Relaxed structures from a DFT study of interstitial P in SiC (P63mc)

They can include metastable forms and reference structures, such as a clean host or a free molecule. Learned potentials proposed many of the starting structures, and made any amorphous part.

A periodic cell (C48PSi48, charge +3), relaxed in HSE06:
97
Lattice="0 0 10.0772 9.2335 5.3309 0 0 10.6619 0" pbc="T T T"
C 9.199 5.311 1.849
C 1.537 2.703 1.85
C 4.642 2.679 1.865
C 3.08 5.335 1.884
C 6.149 5.331 1.884
C 1.537 7.963 1.865
C 4.617 7.989 1.884
C 7.664 8.012 1.865
C 3.11 10.641 1.851
C 6.161 10.661 1.884
C 9.228 10.665 1.884
C 7.691 13.321 1.884
Si 3.114 1.798 2.368
Si 9.191 7.129 2.367
Si 1.536 9.726 2.368
Si 4.612 4.449 2.502
Si 7.669 4.427 2.491
Si 1.537 4.468 2.491
Si 3.083 7.105 2.502
Si 6.146 7.1 2.502
Si 4.638 9.758 2.491
Si 7.695 9.78 2.502
Si 6.159 12.431 2.502
Si 9.222 12.435 2.502
P 1.535 0.887 3.838
C 0.054 1.743 4.411
C 3.023 1.746 4.412
C 4.592 4.43 4.403
C 7.647 4.415 4.398
C 1.538 4.494 4.399
C 3.08 7.136 4.402
C 6.175 7.09 4.403
C 4.661 9.746 4.399
C 1.536 9.836 4.412
C 7.72 9.761 4.402
C 6.132 12.423 4.403
C 9.228 12.463 4.402
Si 6.127 5.323 5.043
Si 3.086 5.36 5.043
Si 4.637 7.975 5.042
Si 6.185 10.654 5.043
Si 9.226 10.689 5.042
Si 7.673 13.306 5.043
Si 4.653 2.686 5.065
Si 1.538 7.954 5.066
Si 7.658 8.016 5.066
Si 1.542 2.852 5.168
Si 3.24 10.57 5.168
Si 9.07 15.897 5.169
C 4.611 2.662 6.926
C 3.079 5.336 6.919
C 6.15 5.328 6.92
C 1.539 8.001 6.926
C 4.621 7.992 6.92
C 7.699 7.993 6.926
C 6.161 10.659 6.92
C 9.232 10.667 6.919
C 7.69 13.322 6.92
C 1.539 2.679 6.971
C 9.22 5.323 6.971
C 3.089 10.654 6.971
Si 1.539 0.888 7.572
Si 3.098 3.576 7.577
Si 6.163 3.557 7.559
Si 1.54 6.212 7.559
Si 4.617 6.219 7.563
Si 7.665 6.225 7.578
Si 3.087 8.856 7.577
Si 6.149 8.888 7.559
Si 9.214 8.907 7.577
Si 7.695 11.55 7.563
Si 4.647 11.556 7.577
Si 9.225 14.186 7.578
C 1.54 0.888 9.447
C 6.164 3.558 9.443
C 1.54 6.21 9.443
C 4.618 6.219 9.449
C 6.148 8.889 9.443
C 7.695 11.55 9.449
C 3.088 3.56 9.45
C 7.685 6.225 9.451
C 0 8.873 9.451
C 3.079 8.873 9.45
C 9.224 8.891 9.45
C 4.628 11.556 9.45
Si 1.539 2.681 10.036
Si 9.219 5.322 10.036
Si 3.091 10.653 10.036
Si 4.632 2.674 10.052
Si 3.081 5.337 10.071
Si 6.148 5.33 10.071
Si 1.539 7.978 10.051
Si 4.62 7.99 10.071
Si 7.678 8.005 10.051
Si 6.162 10.661 10.071
Si 9.23 10.667 10.071
Si 7.691 13.321 10.071

A periodic cell (C48PSi48, charge +2, net moment 1 μB), relaxed in HSE06:
97
Lattice="0 0 10.0772 9.2335 5.3309 0 0 10.6619 0" pbc="T T T"
Si 3.102 5.313 0.033
Si 1.537 7.996 0.026
Si 4.642 7.984 0.028
C 9.193 5.369 1.82
C 7.631 13.344 1.813
C 1.536 2.663 1.885
C 4.607 2.67 1.871
C 3.087 5.326 1.918
C 6.151 5.331 1.881
C 4.623 7.989 1.915
C 7.682 7.995 1.874
C 9.219 10.591 1.851
C 3.125 10.701 1.854
C 6.153 10.659 1.887
C 1.495 8.015 2.107
Si 1.543 9.996 2.399
Si 9.028 12.316 2.386
Si 3.081 1.803 2.521
Si 1.544 4.43 2.522
Si 4.632 4.423 2.523
Si 7.679 4.447 2.485
Si 6.173 7.099 2.526
Si 9.215 7.137 2.508
Si 7.671 9.749 2.525
Si 4.625 9.768 2.526
Si 6.115 12.433 2.509
Si 3.146 7.068 2.573
Si 0.975 8.312 4.009
C 8.916 12.37 4.226
C 1.464 10.019 4.264
C 4.673 4.363 4.411
C 1.562 4.451 4.412
C 6.23 7.099 4.415
C 9.22 7.161 4.402
C 4.608 9.746 4.419
C 7.697 9.778 4.418
C 3.063 12.428 4.415
C 6.084 12.411 4.402
C 7.697 15.1 4.387
C 3.377 6.943 4.49
Si 1.539 2.662 5.036
Si 0.013 5.339 5.036
Si 6.168 5.324 5.031
Si 9.179 5.418 5.025
Si 7.718 8.022 5.044
Si 3.077 10.651 5.035
Si 6.157 10.654 5.038
Si 4.597 13.282 5.044
Si 7.567 13.326 5.02
Si 3.168 5.178 5.077
Si 4.768 8.001 5.089
P 2.006 7.385 5.484
C 1.555 2.656 6.921
C 0.023 5.336 6.936
C 6.17 5.321 6.912
C 7.715 7.992 6.924
C 0.018 10.649 6.905
C 3.085 10.635 6.927
C 6.171 10.648 6.923
C 4.626 13.308 6.924
C 7.712 13.313 6.902
C 3.11 5.295 6.967
C 4.663 7.99 6.966
C 1.655 7.947 7.1
Si 0.016 3.538 7.548
Si 7.702 6.214 7.543
Si 0.016 8.876 7.528
Si 1.553 11.544 7.549
Si 4.639 11.54 7.548
Si 6.16 14.211 7.541
Si 3.097 3.518 7.581
Si 4.65 6.203 7.582
Si 3.17 8.903 7.644
Si 6.196 8.883 7.581
Si 7.704 11.538 7.551
Si 1.565 6.131 7.668
C 0.009 3.534 9.435
C 6.149 3.559 9.423
C 7.689 6.218 9.426
C 0.016 8.873 9.444
C 1.55 11.544 9.44
C 4.635 11.549 9.435
C 7.702 11.542 9.442
C 3.082 3.546 9.466
C 1.547 6.201 9.545
C 4.622 6.216 9.469
C 3.096 8.883 9.53
C 6.165 8.883 9.467
Si 9.223 5.345 10.025
Si 7.671 13.328 10.021
Si 1.543 2.657 10.073
Si 6.16 5.326 10.068
Si 7.699 7.988 10.066
Si 9.221 10.62 10.061
Si 3.104 10.686 10.06
Si 6.162 10.658 10.074
Si 4.622 13.322 10.064

A periodic cell (C48PSi48, charge +1), relaxed in HSE06:
97
Lattice="0 0 10.0772 9.2335 5.3309 0 0 10.6619 0" pbc="T T T"
Si 4.619 2.676 0.015
Si 1.587 2.758 0.007
Si 0.009 5.337 0.014
Si 3.127 5.336 0.026
Si 6.249 5.312 0.037
Si 4.621 7.993 0.02
Si 3.067 10.665 0.018
Si 6.111 10.674 0.027
Si 1.612 7.899 0.066
Si 7.63 13.204 0.056
P 8.744 15.286 0.502
C 1.544 2.655 1.89
C 0.008 5.326 1.897
C 3.088 5.321 1.91
C 6.166 5.329 1.94
C 1.563 7.967 1.949
C 4.619 7.988 1.907
C 7.699 7.985 1.882
C 3.07 10.654 1.911
C 6.147 10.653 1.909
C 4.624 13.32 1.906
C 7.685 13.276 1.963
C 0.037 10.558 2.093
Si 0.007 1.755 2.511
Si 1.543 4.443 2.525
Si 4.614 4.435 2.535
Si 6.153 7.104 2.535
Si 4.622 9.76 2.53
Si 7.698 9.778 2.52
Si 3.084 12.434 2.53
Si 0.006 7.084 2.565
Si 3.098 7.085 2.561
Si 1.593 9.726 2.618
Si 6.142 12.413 2.565
Si 7.647 15.055 2.644
C 0.003 1.771 4.43
C 4.607 4.435 4.422
C 1.54 4.458 4.411
C 3.088 7.108 4.45
C 6.16 7.111 4.427
C 4.629 9.767 4.42
C 7.701 9.798 4.402
C 3.081 12.437 4.423
C 0.007 7.115 4.455
C 1.554 9.767 4.513
C 6.152 12.442 4.452
C 7.685 15.096 4.53
Si 1.55 2.691 5.013
Si 6.123 5.33 5.047
Si 7.693 8.033 5.001
Si 3.114 10.66 5.046
Si 6.16 10.667 5.048
Si 0.003 0.008 5.09
Si 4.615 2.668 5.057
Si 0.006 5.339 5.052
Si 3.082 5.333 5.054
Si 1.55 7.982 5.09
Si 4.625 7.998 5.061
Si 7.697 13.311 5.095
C 1.56 2.728 6.885
C 4.619 2.677 6.942
C 0.007 5.349 6.943
C 6.102 5.322 6.911
C 3.082 5.351 6.939
C 7.689 8.081 6.86
C 3.138 10.654 6.918
C 6.161 10.684 6.933
C 1.547 7.996 6.973
C 4.622 8.006 6.951
C 7.704 13.326 6.978
C 0.001 0.053 7.159
Si 7.507 6.358 7.441
Si 1.722 0.999 7.471
Si 0.007 3.581 7.547
Si 3.103 3.592 7.572
Si 1.553 6.213 7.592
Si 4.603 6.234 7.601
Si 0.013 8.816 7.644
Si 3.087 8.885 7.59
Si 6.142 8.927 7.572
Si 7.694 11.54 7.591
Si 4.646 11.571 7.583
Si 6.157 14.215 7.582
Si 9.216 5.945 9.115
C 1.703 1.07 9.331
C 7.474 6.514 9.252
C 0.007 3.571 9.449
C 3.119 3.599 9.465
C 1.583 6.167 9.48
C 4.65 6.219 9.49
C 0.031 8.575 9.541
C 3.068 8.887 9.482
C 6.099 8.955 9.465
C 7.662 11.476 9.476
C 4.601 11.569 9.475
C 6.169 14.196 9.461
Si 7.637 8.127 10.072

A periodic cell (C48PSi48, net moment 1 μB), relaxed in HSE06:
97
Lattice="0 0 10.0772 9.2335 5.3309 0 0 10.6619 0" pbc="T T T"
Si 3.102 5.307 0.028
Si 4.647 7.989 0.025
C 9.212 5.348 1.826
C 7.653 13.347 1.804
C 1.541 2.661 1.874
C 3.095 5.325 1.91
C 6.154 5.333 1.876
C 1.528 7.996 1.918
C 4.626 7.987 1.908
C 7.692 8 1.874
C 9.23 10.628 1.862
C 3.1 10.675 1.868
C 6.158 10.656 1.882
C 4.61 13.322 1.869
Si 1.529 9.834 2.425
Si 9.146 12.413 2.401
Si 3.074 1.779 2.514
Si 1.546 4.436 2.509
Si 4.631 4.424 2.518
Si 7.689 4.444 2.469
Si 3.089 7.1 2.543
Si 6.17 7.105 2.521
Si 9.226 7.122 2.494
Si 4.62 9.766 2.518
Si 7.694 9.772 2.53
Si 6.137 12.433 2.495
C 8.86 12.378 4.194
C 1.468 10.023 4.266
C 3.049 1.766 4.409
C 1.569 4.442 4.393
C 4.677 4.369 4.407
C 3.33 6.988 4.444
C 6.222 7.106 4.412
C 9.211 7.197 4.387
C 4.607 9.752 4.413
C 7.708 9.799 4.421
C 6.039 12.402 4.388
C 7.703 15.103 4.375
Si 0.653 8.487 4.697
Si 1.536 2.677 5.026
Si 6.17 5.33 5.026
Si 0.063 5.399 5.043
Si 9.182 5.477 5.024
Si 7.708 8.048 5.035
Si 3.069 10.646 5.027
Si 6.156 10.65 5.03
Si 4.575 13.288 5.037
Si 7.509 13.303 5.013
Si 3.16 5.211 5.052
Si 4.729 7.995 5.06
P 1.948 7.213 5.529
C 0.021 0.013 6.902
C 1.559 2.661 6.917
C 0.019 5.328 6.947
C 6.182 5.319 6.909
C 4.67 7.985 6.946
C 7.718 7.992 6.921
C 3.091 10.638 6.919
C 6.171 10.645 6.919
C 4.628 13.3 6.92
C 7.692 13.301 6.898
C 3.139 5.276 6.96
C 1.708 7.928 7.174
Si 0.017 3.544 7.548
Si 7.71 6.216 7.545
Si 0.046 8.861 7.468
Si 1.56 11.546 7.545
Si 4.639 11.534 7.545
Si 6.163 14.205 7.54
Si 3.108 3.518 7.573
Si 4.654 6.2 7.572
Si 3.18 8.898 7.642
Si 6.195 8.876 7.567
Si 7.708 11.532 7.551
Si 1.582 6.125 7.66
C 0.014 3.53 9.438
C 6.153 3.557 9.421
C 7.697 6.214 9.43
C 0.024 8.869 9.404
C 1.558 11.538 9.436
C 4.64 11.544 9.437
C 7.709 11.54 9.441
C 3.09 3.534 9.46
C 1.558 6.169 9.527
C 4.628 6.217 9.462
C 3.127 8.893 9.512
C 6.178 8.879 9.457
Si 0.003 10.651 10.026
Si 7.694 13.333 10.015
Si 1.549 2.65 10.068
Si 0.004 5.295 10.074
Si 6.162 5.327 10.065
Si 1.561 7.98 10.072
Si 7.708 7.987 10.067
Si 3.107 10.67 10.074
Si 6.172 10.655 10.072
Si 4.628 13.317 10.064

A periodic cell (C48PSi48, charge -1), relaxed in HSE06:
97
Lattice="0 0 10.0772 9.2335 5.3309 0 0 10.6619 0" pbc="T T T"
Si 0.017 0.01 0.018
Si 1.564 2.679 0.026
Si 3.089 5.347 0.006
Si 1.534 8.005 0.041
Si 4.628 7.989 0.022
Si 7.713 7.994 0.019
Si 3.088 10.652 0.02
Si 6.158 10.654 0.021
Si 9.222 10.663 0.042
Si 7.695 13.333 0.027
C 6.226 5.349 1.836
C 4.646 13.272 1.842
C 1.564 2.674 1.922
C 0.008 5.326 1.914
C 3.132 5.36 1.881
C 1.541 8 1.918
C 4.633 7.992 1.911
C 7.715 7.989 1.907
C 6.169 10.643 1.9
C 0.028 10.667 1.899
C 3.095 10.653 1.897
C 7.706 13.327 1.914
Si 4.738 4.381 2.431
Si 0.028 1.78 2.547
Si 0.004 7.097 2.545
Si 3.085 7.111 2.532
Si 6.174 7.091 2.526
Si 1.556 9.779 2.537
Si 4.629 9.763 2.537
Si 7.705 9.761 2.542
Si 6.176 12.414 2.541
Si 7.724 15.108 2.541
Si 1.587 4.455 2.577
Si 3.108 12.437 2.553
C 5.203 4.123 4.219
P 3.458 4.114 4.325
C 0.039 1.783 4.435
C 6.161 7.059 4.426
C 3.023 7.238 4.432
C 4.631 9.713 4.43
C 7.637 9.712 4.43
C 1.537 9.786 4.427
C 3.13 12.263 4.43
C 6.252 12.29 4.432
C 9.218 12.447 4.441
C 7.815 15.11 4.435
C 1.266 4.499 4.465
Si 6.279 5.291 5.047
Si 7.718 7.964 5.049
Si 7.703 13.331 5.048
Si 1.624 2.682 5.057
Si 4.634 7.965 5.057
Si 1.481 8.064 5.057
Si 3.098 10.562 5.058
Si 6.154 10.574 5.062
Si 0.058 10.688 5.057
Si 9.072 10.684 5.088
Si 4.74 13.138 5.078
Si 2.631 5.662 5.258
C 0.016 0.009 6.947
C 1.553 2.668 6.942
C 6.158 5.327 6.936
C 4.623 7.992 6.943
C 7.704 7.992 6.94
C 3.081 10.635 6.95
C 4.644 13.307 6.948
C 7.698 13.33 6.942
C 3.015 5.402 7.046
C 1.521 8.006 6.954
C 6.152 10.64 6.951
C 9.194 10.676 6.977
Si 3.088 3.567 7.523
Si 0.008 3.556 7.573
Si 4.621 6.229 7.572
Si 7.709 6.223 7.566
Si 3.078 8.871 7.585
Si 6.165 8.872 7.58
Si 4.619 11.526 7.576
Si 1.557 11.555 7.576
Si 7.67 11.557 7.595
Si 6.167 14.213 7.566
Si 9.228 14.231 7.582
Si 1.477 6.253 7.654
C 3.095 3.566 9.444
C 7.724 6.229 9.448
C 0.015 3.558 9.473
C 1.515 6.235 9.516
C 4.639 6.224 9.457
C 0.003 8.893 9.476
C 3.083 8.871 9.477
C 6.169 8.877 9.473
C 4.623 11.53 9.455
C 1.559 11.558 9.473
C 7.686 11.557 9.482
C 6.168 14.218 9.455
Si 6.188 5.341 10.058
Si 4.625 13.31 10.059

A periodic cell (C48PSi48, charge -2, net moment 1 μB), relaxed in HSE06:
97
Lattice="0 0 10.0772 9.2335 5.3309 0 0 10.6619 0" pbc="T T T"
Si 1.568 2.672 0.022
Si 1.537 7.999 0.034
Si 4.637 7.989 0.023
Si 7.719 7.995 0.021
Si 3.091 10.65 0.021
Si 0.019 10.669 0.02
Si 6.162 10.655 0.021
Si 9.231 10.668 0.034
Si 7.694 13.334 0.026
C 6.218 5.342 1.847
C 4.646 13.275 1.849
C 1.567 2.665 1.911
C 0.007 5.327 1.904
C 3.126 5.36 1.875
C 1.541 7.999 1.911
C 4.64 7.992 1.905
C 7.719 7.989 1.909
C 3.096 10.649 1.899
C 6.17 10.642 1.901
C 0.028 10.664 1.901
C 7.703 13.327 1.911
Si 4.714 4.382 2.454
Si 0.005 7.096 2.541
Si 3.087 7.113 2.533
Si 6.175 7.09 2.527
Si 1.556 9.771 2.543
Si 4.63 9.76 2.541
Si 7.71 9.762 2.547
Si 6.174 12.414 2.542
Si 7.722 15.105 2.543
Si 0.031 1.778 2.55
Si 1.58 4.445 2.572
Si 3.107 12.438 2.553
C 5.179 4.151 4.241
C 0.034 1.767 4.438
P 3.429 4.163 4.366
C 1.229 4.438 4.418
C 6.168 7.065 4.427
C 3.047 7.248 4.408
C 4.632 9.717 4.433
C 7.635 9.72 4.433
C 1.534 9.769 4.432
C 3.121 12.262 4.425
C 6.236 12.303 4.433
C 9.208 12.446 4.427
C 7.809 15.103 4.436
Si 1.619 2.676 5.048
Si 7.723 7.97 5.048
Si 7.7 13.325 5.046
Si 6.282 5.3 5.053
Si 1.491 8.024 5.071
Si 4.631 7.961 5.053
Si 3.092 10.559 5.055
Si 6.152 10.583 5.06
Si 0.056 10.675 5.057
Si 9.098 10.687 5.09
Si 4.715 13.159 5.069
Si 2.533 5.709 5.295
C 0.016 0.01 6.947
C 1.558 2.666 6.941
C 6.171 5.329 6.94
C 4.627 7.992 6.945
C 7.708 7.993 6.94
C 3.088 10.639 6.947
C 6.156 10.641 6.95
C 4.647 13.305 6.945
C 7.702 13.33 6.943
C 1.527 8.028 6.968
C 9.191 10.667 6.98
C 3.051 5.387 7.068
Si 3.098 3.571 7.525
Si 0.014 3.557 7.572
Si 4.628 6.222 7.574
Si 7.714 6.224 7.565
Si 1.492 6.252 7.607
Si 0.001 8.905 7.586
Si 3.08 8.877 7.587
Si 6.169 8.873 7.577
Si 4.623 11.528 7.571
Si 1.56 11.551 7.572
Si 7.676 11.553 7.591
Si 6.167 14.215 7.565
C 3.096 3.56 9.449
C 0.02 3.557 9.473
C 1.518 6.236 9.496
C 4.648 6.228 9.462
C 7.727 6.229 9.451
C 0.001 8.893 9.479
C 3.091 8.87 9.479
C 6.176 8.88 9.471
C 4.626 11.531 9.455
C 1.562 11.55 9.47
C 7.688 11.559 9.48
C 6.167 14.22 9.457
Si 3.089 5.35 10.075
Si 6.188 5.342 10.067
Si 4.624 13.312 10.065

A periodic cell (C48PSi48, charge -3), relaxed in HSE06:
97
Lattice="0 0 10.0772 9.2335 5.3309 0 0 10.6619 0" pbc="T T T"
Si 4.624 2.677 0.005
Si 0.001 5.32 0.007
Si 3.076 5.332 0.011
Si 6.142 5.349 0.022
Si 4.603 8.012 0.015
Si 7.672 8.015 0.002
Si 6.147 10.671 0.007
Si 7.7 13.326 0.016
C 1.56 2.696 1.849
C 1.538 7.97 1.847
C 3.104 10.699 1.837
C 4.624 2.681 1.881
C 0.002 5.326 1.886
C 3.086 5.345 1.89
C 6.145 5.348 1.898
C 9.203 5.329 1.857
C 4.611 8.012 1.901
C 7.674 8.028 1.861
C 6.152 10.673 1.887
C 7.691 13.325 1.894
Si 0.018 1.822 2.486
Si 3.069 1.786 2.527
Si 7.687 4.448 2.526
Si 1.551 4.455 2.526
Si 4.615 4.453 2.532
Si 0.01 7.109 2.511
Si 6.159 7.128 2.524
Si 1.593 9.774 2.484
Si 4.603 9.79 2.543
Si 7.691 9.783 2.53
Si 6.153 12.444 2.532
Si 3.067 7.134 2.558
C 2.055 9.467 4.19
C 9.214 7.527 4.292
P 0.964 0.622 4.365
C 3.222 1.873 4.394
C 7.519 4.363 4.389
C 1.599 4.519 4.415
C 4.627 4.466 4.423
C 0.009 7.075 4.386
C 3.121 7.07 4.438
C 6.171 7.129 4.419
C 4.721 9.793 4.428
C 7.7 9.832 4.42
C 6.178 12.426 4.42
Si 1.612 2.744 5.027
Si 0.029 5.332 5.022
Si 3.115 5.351 5.041
Si 6.136 5.358 5.039
Si 4.617 8.018 5.026
Si 7.678 8.062 5.042
Si 3.146 10.694 5.011
Si 6.192 10.685 5.04
Si 7.723 13.286 5.048
Si 4.7 13.373 5.029
Si 1.507 8.003 5.072
Si 9.041 15.303 5.393
C 1.543 2.683 6.916
C 4.633 2.676 6.927
C 0.004 5.334 6.924
C 3.087 5.323 6.933
C 6.141 5.34 6.939
C 4.621 8.001 6.925
C 7.68 8.013 6.935
C 3.081 10.661 6.915
C 6.158 10.666 6.933
C 1.571 7.964 6.971
C 7.668 13.297 6.957
C 9.148 5.331 7.118
Si 1.513 0.885 7.495
Si 0.001 3.555 7.545
Si 4.618 11.558 7.545
Si 3.088 3.553 7.55
Si 6.161 3.556 7.572
Si 1.557 6.203 7.564
Si 4.606 6.23 7.563
Si 7.657 6.247 7.6
Si 0.004 8.841 7.562
Si 3.083 8.885 7.554
Si 6.144 8.897 7.555
Si 7.691 11.541 7.57
C 1.53 0.893 9.425
C 3.09 3.559 9.442
C 6.137 8.902 9.447
C 9.228 8.882 9.442
C 4.625 11.57 9.435
C 6.164 3.571 9.464
C 1.538 6.197 9.45
C 4.605 6.234 9.46
C 7.654 6.247 9.479
C 3.074 8.896 9.451
C 7.696 11.544 9.464
C 9.231 14.187 9.469
Si 1.545 2.663 10.059
Si 9.21 5.324 10.057
Si 1.534 7.98 10.073
Si 3.076 10.686 10.056

A periodic cell (C48PSi48, charge +3), relaxed in DD-RSH-CAM:
97
Lattice="0 0 10.0772 9.2335 5.3309 0 0 10.6619 0" pbc="T T T"
C 1.538 2.696 1.853
C 4.646 2.683 1.862
C 3.078 5.334 1.884
C 6.149 5.33 1.882
C 9.203 5.313 1.853
C 1.537 7.955 1.864
C 4.618 7.992 1.884
C 7.659 8.015 1.864
C 3.105 10.643 1.853
C 6.16 10.661 1.884
C 9.231 10.665 1.883
C 7.69 13.323 1.883
Si 3.121 1.801 2.369
Si 9.185 7.132 2.367
Si 1.536 9.718 2.369
Si 7.671 4.429 2.489
Si 1.537 4.463 2.489
Si 4.611 4.452 2.502
Si 3.086 7.104 2.502
Si 6.144 7.098 2.501
Si 4.636 9.761 2.49
Si 7.695 9.783 2.502
Si 6.159 12.43 2.502
Si 9.218 12.434 2.502
P 1.535 0.886 3.839
C 0.055 1.742 4.413
C 3.022 1.745 4.415
C 4.59 4.431 4.402
C 7.647 4.415 4.396
C 1.537 4.495 4.396
C 3.08 7.136 4.402
C 6.175 7.089 4.401
C 4.663 9.745 4.397
C 1.536 9.836 4.414
C 7.722 9.762 4.401
C 6.131 12.422 4.403
C 9.227 12.465 4.402
Si 6.126 5.322 5.043
Si 3.084 5.361 5.043
Si 4.638 7.974 5.042
Si 6.186 10.653 5.042
Si 9.226 10.691 5.043
Si 7.672 13.306 5.043
Si 4.654 2.688 5.064
Si 1.538 7.951 5.066
Si 7.656 8.017 5.065
Si 1.542 2.854 5.17
Si 3.242 10.569 5.169
Si 9.068 15.896 5.171
C 4.61 2.661 6.923
C 3.078 5.337 6.92
C 6.15 5.329 6.92
C 1.538 8.003 6.925
C 4.621 7.992 6.92
C 7.7 7.992 6.924
C 6.161 10.658 6.919
C 9.232 10.667 6.92
C 7.689 13.323 6.92
C 1.539 2.677 6.974
C 9.223 5.324 6.975
C 3.089 10.655 6.973
Si 3.099 3.576 7.577
Si 6.161 3.557 7.558
Si 1.538 6.213 7.558
Si 4.617 6.219 7.562
Si 7.665 6.226 7.578
Si 3.087 8.855 7.576
Si 6.151 8.887 7.558
Si 9.213 8.906 7.577
Si 1.54 11.55 7.58
Si 4.647 11.557 7.576
Si 7.695 11.55 7.562
Si 9.224 14.186 7.578
C 3.088 3.56 9.45
C 6.165 3.56 9.443
C 1.539 6.208 9.442
C 4.617 6.22 9.449
C 3.079 8.873 9.45
C 6.147 8.891 9.441
C 4.628 11.556 9.45
C 7.695 11.551 9.449
C 7.686 6.226 9.45
C 0.002 8.873 9.45
C 9.225 8.89 9.45
C 1.54 11.549 9.457
Si 1.538 2.683 10.038
Si 4.633 2.675 10.049
Si 9.217 5.321 10.039
Si 1.539 7.976 10.05
Si 7.677 8.006 10.049
Si 3.095 10.651 10.038
Si 3.08 5.336 10.07
Si 6.149 5.332 10.07
Si 4.62 7.991 10.071
Si 6.162 10.662 10.071
Si 9.229 10.666 10.07
Si 7.691 13.322 10.07

A periodic cell (C48PSi48, charge +2, net moment 1 μB), relaxed in DD-RSH-CAM:
97
Lattice="0 0 10.0772 9.2335 5.3309 0 0 10.6619 0" pbc="T T T"
Si 3.102 5.313 0.033
Si 1.537 7.996 0.024
Si 4.642 7.983 0.028
C 9.193 5.369 1.819
C 7.631 13.344 1.813
C 1.536 2.663 1.885
C 4.607 2.67 1.871
C 3.087 5.326 1.918
C 6.151 5.331 1.882
C 4.623 7.99 1.915
C 7.682 7.995 1.874
C 9.219 10.591 1.851
C 3.126 10.701 1.853
C 6.153 10.659 1.887
C 1.494 8.015 2.107
Si 1.542 9.996 2.399
Si 9.028 12.317 2.386
Si 3.081 1.803 2.521
Si 1.544 4.43 2.522
Si 4.632 4.423 2.524
Si 7.68 4.447 2.485
Si 6.173 7.099 2.526
Si 9.215 7.137 2.508
Si 7.671 9.749 2.526
Si 4.625 9.768 2.526
Si 6.115 12.432 2.509
Si 3.145 7.069 2.573
Si 0.975 8.313 4.009
C 8.915 12.368 4.226
C 1.464 10.021 4.264
C 4.673 4.362 4.411
C 1.562 4.45 4.412
C 6.23 7.099 4.415
C 9.22 7.161 4.402
C 4.608 9.746 4.419
C 7.697 9.778 4.418
C 3.063 12.428 4.415
C 6.084 12.411 4.403
C 7.697 15.1 4.388
C 3.377 6.943 4.49
Si 1.539 2.662 5.036
Si 0.014 5.338 5.037
Si 6.168 5.324 5.031
Si 9.179 5.419 5.024
Si 7.718 8.022 5.043
Si 3.078 10.651 5.035
Si 6.158 10.654 5.038
Si 4.597 13.282 5.044
Si 7.567 13.326 5.02
Si 3.168 5.178 5.077
Si 4.768 8 5.089
P 2.004 7.385 5.484
C 1.555 2.656 6.922
C 0.023 5.336 6.937
C 6.17 5.321 6.912
C 7.715 7.992 6.924
C 0.018 10.65 6.904
C 3.085 10.635 6.928
C 6.171 10.648 6.923
C 4.626 13.308 6.924
C 7.712 13.313 6.902
C 3.11 5.295 6.967
C 4.663 7.99 6.966
C 1.655 7.947 7.102
Si 0.016 3.537 7.549
Si 7.702 6.214 7.543
Si 0.015 8.876 7.527
Si 1.553 11.544 7.549
Si 4.639 11.54 7.548
Si 6.16 14.211 7.541
Si 3.097 3.518 7.581
Si 4.65 6.203 7.582
Si 3.17 8.903 7.643
Si 6.196 8.882 7.581
Si 7.704 11.538 7.551
Si 1.565 6.131 7.668
C 0.009 3.534 9.435
C 6.149 3.559 9.423
C 7.689 6.218 9.426
C 0.015 8.873 9.444
C 1.55 11.544 9.44
C 4.635 11.549 9.435
C 7.702 11.542 9.442
C 3.082 3.546 9.466
C 1.547 6.2 9.545
C 4.622 6.216 9.47
C 3.097 8.884 9.53
C 6.165 8.883 9.467
Si 9.223 5.345 10.025
Si 7.671 13.328 10.021
Si 1.543 2.657 10.073
Si 6.16 5.326 10.068
Si 7.699 7.989 10.066
Si 9.221 10.62 10.062
Si 3.104 10.686 10.06
Si 6.162 10.658 10.074
Si 4.622 13.322 10.064
